Relaxed point defects in CuNbOTe3Cs2 (P21/c)

Each is one defect in a periodic cell, named by the atoms that it adds and removes. Nearby atoms may have rearranged, and its site needn't be the most stable one. Unless it was free, the lattice is the bulk crystal's, which may come from another functional.

Sb in place of one Te atom (Cs16Cu8Nb8O8SbTe23, charge -1), relaxed in r2SCAN:
64
Lattice="5.8522 0 8.461 10.5464 0 -8.5242 0 17.0068 0" pbc="T T T"
O 9.324 16.302 -6.564
Sb 10.095 4.203 -6.381
Te 9.8 12.684 -6.438
O 10.639 7.838 -6.239
Nb 11.643 6.346 -5.948
Te 6.32 14.914 -5.089
Cs 7.907 1.491 -4.736
Cs 7.906 7.023 -4.71
Cu 7.771 12.762 -4.713
Cu 10.957 4.267 -3.907
Cs 10.879 9.875 -3.904
Cs 10.862 15.605 -3.855
Te 12.404 2.11 -3.477
Te 4.269 2.111 -3.441
Te 12.418 6.403 -3.385
Nb 7.103 10.647 -2.612
O 8.125 9.196 -2.306
Te 8.636 12.813 -2.191
Te 8.944 4.312 -2.121
O 9.441 0.683 -1.983
Nb 2.291 2.144 -1.68
Nb 10.465 2.143 -1.694
Te 5.132 10.62 -0.853
Te 13.335 10.622 -0.883
Te 5.166 14.899 -0.893
Te 13.373 14.912 -0.928
Cs 14.891 7.037 -0.463
Cs 6.658 7.051 -0.465
Cu 6.602 12.752 -0.466
Cu 14.799 12.757 -0.497
Cs 6.691 1.46 -0.445
Cs 14.896 1.513 -0.45
Cu 9.792 4.246 0.394
Cs 1.5 9.858 0.437
Cs 9.707 9.893 0.374
Cs 1.481 15.601 0.382
Cs 9.699 15.587 0.36
Cu 1.577 4.259 0.485
Te 11.231 2.1 0.837
Te 3.102 6.396 0.797
Te 11.252 6.387 0.785
Te 3.014 2.092 0.853
Nb 5.93 14.865 1.635
Nb 14.135 14.863 1.601
O 6.956 16.317 1.932
Te 7.762 4.183 2.122
Te 7.46 12.695 2.056
O 8.27 7.82 2.241
Nb 9.282 6.354 2.535
Te 12.189 10.606 3.322
Te 4.003 10.626 3.351
Te 3.958 14.905 3.394
Cs 5.48 1.457 3.801
Cs 5.466 7.029 3.81
Cu 5.428 12.773 3.788
Cu 8.628 4.236 4.64
Cs 8.506 9.909 4.609
Cs 8.536 15.61 4.629
Te 10.065 6.396 5.055
Nb 4.76 10.655 5.882
O 5.789 9.207 6.172
Te 6.293 12.823 6.308
Te 6.618 4.307 6.376
O 7.119 0.686 6.475

Sb in place of one Te atom (Cs16Cu8Nb8O8SbTe23, charge +1), loosely relaxed in r2SCAN:
64
Lattice="5.8522 0 8.461 10.5464 0 -8.5242 0 17.0068 0" pbc="T T T"
O 10.434 7.356 -6.564
O 9.238 16.308 -6.613
Te 9.77 12.704 -6.497
Sb 10.512 3.686 -6.041
Nb 11.674 6.229 -5.946
Cs 7.686 1.367 -4.753
Cu 7.765 12.776 -4.745
Cs 7.976 7.178 -4.567
Te 12.181 2.416 -3.909
Cs 10.846 15.618 -3.94
Cs 10.922 10.323 -3.842
Cu 10.811 4.629 -3.632
Te 4.259 2.081 -3.415
Te 12.12 6.816 -3.384
Te 4.204 6.426 -3.271
Nb 7.084 10.719 -2.608
O 8.107 9.278 -2.259
O 9.287 0.897 -2.165
Te 8.584 12.911 -2.211
Te 8.913 4.485 -1.901
Nb 10.366 2.289 -1.839
Nb 2.321 2.058 -1.634
Te 13.317 14.894 -0.995
Te 13.353 10.628 -0.896
Te 5.055 10.723 -0.907
Te 5.176 14.968 -0.892
Cs 14.805 7.039 -0.635
Cu 14.797 12.773 -0.553
Cs 15.019 1.297 -0.497
Cu 6.573 12.803 -0.484
Cs 6.719 1.469 -0.388
Cs 6.641 7.251 -0.311
Cs 9.676 15.554 0.335
Cs 1.514 9.778 0.37
Cs 9.776 9.868 0.36
Cs 1.552 15.411 0.388
Cu 9.927 4.243 0.514
Te 11.356 2.052 0.576
Cu 1.725 4.103 0.609
Te 3.114 1.918 0.882
Te 3.222 6.256 0.961
Te 11.441 6.314 0.986
Nb 14.08 14.845 1.543
Nb 5.944 14.876 1.64
O 6.982 16.319 1.947
Te 7.442 12.685 2.017
Te 7.867 4.167 2.202
O 8.356 7.783 2.28
Nb 9.366 6.337 2.641
Te 4.018 10.575 3.319
Te 12.217 10.607 3.306
Te 12.096 14.851 3.292
Te 3.972 14.902 3.413
Cs 5.626 1.402 3.812
Cu 5.426 12.743 3.751
Cs 5.576 7.02 3.92
Cs 8.543 9.977 4.551
Cs 8.563 15.506 4.644
Cu 8.674 4.252 4.761
Nb 4.766 10.639 5.854
O 5.775 9.176 6.162
Te 6.288 12.792 6.271
O 7.123 0.635 6.49
Te 6.67 4.26 6.557

Sb in place of one Te atom (Cs16Cu8Nb8O8SbTe23, atomic moments summing to 0.5 μB), loosely relaxed in r2SCAN:
64
Lattice="5.8522 0 8.461 10.5464 0 -8.5242 0 17.0068 0" pbc="T T T"
O 9.301 16.305 -6.57
Te 9.794 12.695 -6.445
Sb 10.268 4.033 -6.317
O 10.565 7.696 -6.26
Nb 11.698 6.331 -5.934
Cs 7.862 1.413 -4.692
Cs 7.903 7.056 -4.664
Cu 7.772 12.752 -4.713
Cs 10.873 9.93 -3.898
Cs 10.864 15.573 -3.858
Cu 10.979 4.318 -3.829
Te 12.372 2.125 -3.515
Te 4.261 2.117 -3.413
Te 4.223 6.405 -3.389
Te 12.432 6.461 -3.385
Nb 7.101 10.651 -2.609
O 8.119 9.194 -2.308
Te 8.626 12.812 -2.192
Te 8.962 4.324 -2.102
O 9.403 0.703 -1.97
Nb 2.253 2.146 -1.696
Nb 10.446 2.146 -1.694
Te 5.123 10.631 -0.854
Te 13.33 10.62 -0.889
Te 5.155 14.907 -0.899
Te 13.353 14.898 -0.933
Cs 14.889 1.428 -0.507
Cs 14.913 7.075 -0.488
Cu 6.596 12.762 -0.469
Cu 14.796 12.753 -0.504
Cs 6.675 1.456 -0.407
Cs 6.682 7.095 -0.443
Cu 1.585 4.305 0.418
Cu 9.815 4.254 0.41
Cs 1.498 9.911 0.427
Cs 9.723 9.913 0.382
Cs 1.49 15.557 0.382
Cs 9.698 15.571 0.364
Te 11.257 2.104 0.821
Te 3.095 6.435 0.785
Te 11.299 6.379 0.799
Te 2.941 2.109 0.865
Nb 5.924 14.867 1.634
Nb 14.125 14.855 1.597
O 6.94 16.326 1.932
Te 7.787 4.189 2.131
Te 7.446 12.704 2.051
O 8.292 7.814 2.237
Nb 9.308 6.357 2.543
Te 3.988 10.624 3.346
Te 12.193 10.601 3.319
Te 3.945 14.901 3.39
Te 12.155 14.885 3.364
Cs 5.481 1.438 3.774
Cs 5.522 7.081 3.798
Cu 5.421 12.771 3.78
Cu 8.642 4.253 4.646
Cs 8.528 9.938 4.603
Cs 8.541 15.592 4.625
Nb 4.755 10.655 5.875
O 5.776 9.2 6.172
Te 6.281 12.814 6.296
O 7.078 0.703 6.44
Te 6.615 4.319 6.359
